Relaxed surfaces of Zn3N2 (Ia-3)

Miller indices refer to the conventional cell with roughly a = 9.7 Å. A slab's termination, or an adsorbate's site, needn't be the most stable one. Unless it was free, the lattice is the bulk crystal's, which may come from another functional.

A (111) slab with N added as an adsorbate (N49Zn72), relaxed in RPBE with the first 71 atoms held:
121
Lattice="14.0606 0 0 7.0303 12.1769 0 0 0 21.639" pbc="T T F"
N 7.03 4.059 5.072
Zn 8.009 2.627 5.726
Zn 5.301 3.928 5.726
Zn 7.782 5.622 5.726
Zn 10.627 6.134 6.221
Zn 17.496 6.136 6.221
Zn 14.059 12.084 6.221
Zn 15.82 3.847 6.258
Zn 14.043 6.202 6.3
Zn 9.482 8.73 6.258
Zn 12.41 9.091 6.3
Zn 15.729 9.06 6.3
Zn 16.88 11.777 6.258
Zn 3.546 1.659 6.446
Zn 13.925 1.908 6.364
Zn 10.851 2.241 6.446
Zn 6.694 8.277 6.446
Zn 19.506 11.105 6.364
Zn 8.751 11.341 6.364
N 8.73 1.09 6.54
N 3.609 4.071 6.54
N 8.751 7.016 6.54
N 12.298 7.114 6.539
N 15.812 7.093 6.539
N 14.072 10.147 6.539
N 12.24 0.91 6.567
N 5.368 1.014 6.61
N 1.699 1.122 6.567
N 10.498 4.142 6.61
N 5.224 7.021 6.61
N 7.152 10.145 6.567
N 14.008 4.062 6.693
N 17.599 10.1 6.693
N 10.575 10.191 6.693
Zn 12.222 4.451 7.636
Zn 18.155 8.36 7.636
Zn 11.804 11.543 7.636
Zn 6.032 1.889 8.168
Zn 9.409 4.28 8.168
Zn 5.65 6.008 8.168
Zn 12.346 0.926 8.648
Zn 1.66 1.022 8.648
Zn 15.666 6.975 8.585
Zn 12.268 7.299 8.585
Zn 14.248 10.08 8.585
Zn 7.085 10.229 8.648
Zn 8.959 1.021 8.794
Zn 3.435 3.908 8.794
Zn 14.528 3.919 8.797
Zn 8.697 7.248 8.794
Zn 10.191 9.812 8.797
Zn 17.463 10.622 8.797
N 13.979 2.048 9.422
N 19.358 11.082 9.422
N 8.845 11.224 9.422
N 3.515 2.029 9.569
N 10.545 2.029 9.569
N 12.441 5.029 9.572
N 15.926 5.17 9.567
N 10.575 7.976 9.567
N 7.03 8.118 9.569
N 14.061 8.118 9.569
N 17.546 8.26 9.572
N 12.195 11.065 9.572
N 15.681 11.207 9.567
N 7.112 2.011 9.717
N 5.216 5.012 9.717
N 8.763 5.154 9.717
Zn 5.371 3.037 10.491
Zn 8.745 3.133 10.491
Zn 6.975 6.007 10.491
Zn 5.332 8.868 9.997
Zn 6.582 0.126 10.33
Zn 12.146 3.036 10.303
Zn 10.66 5.639 10.321
Zn 3.59 0.152 10.368
Zn 3.9 6.434 10.42
Zn 13.86 6.177 10.55
Zn 15.865 8.996 10.571
Zn 12.458 9.276 10.558
Zn 15.118 2.161 10.943
Zn 8.376 10.232 10.999
Zn 18.776 11.752 11.08
Zn 16.325 4.688 11.469
Zn 9.946 7.917 11.493
Zn 15.955 11.749 11.511
N 10.541 6.173 12.436
N 17.313 6.155 12.353
N 14.108 12.16 12.432
N 15.711 3.042 12.545
Zn 10.459 1.865 12.585
N 5.408 2.795 12.623
N 12.379 2.993 12.598
N 8.933 3.116 12.554
N 7.043 6.084 12.59
N 13.992 6.159 12.604
N 8.836 9.217 12.552
N 12.285 9.195 12.6
N 15.792 9.222 12.617
N 17.654 12.061 12.571
N 10.452 12.173 12.586
Zn 8.784 5.105 12.744
Zn 7.396 1.964 12.782
Zn 3.507 2.618 12.752
Zn 15.65 7.246 12.801
Zn 5.256 0.409 12.852
Zn 14.139 4.253 12.91
Zn 5.933 4.589 12.908
Zn 11.426 4.585 12.872
Zn 12.369 7.259 12.857
Zn 14.027 10.102 12.855
Zn 10.609 10.161 12.917
Zn 7.475 7.948 13.087
Zn 4.591 6.987 13.285
Zn 17.346 10.178 13.299
Zn 1.841 0.316 13.543
Zn 13.316 1.727 13.615
N 5.644 8.448 13.948
N 19.155 9.619 14.089
Zn 20.32 11.105 14.295
N 14.307 0.434 14.501
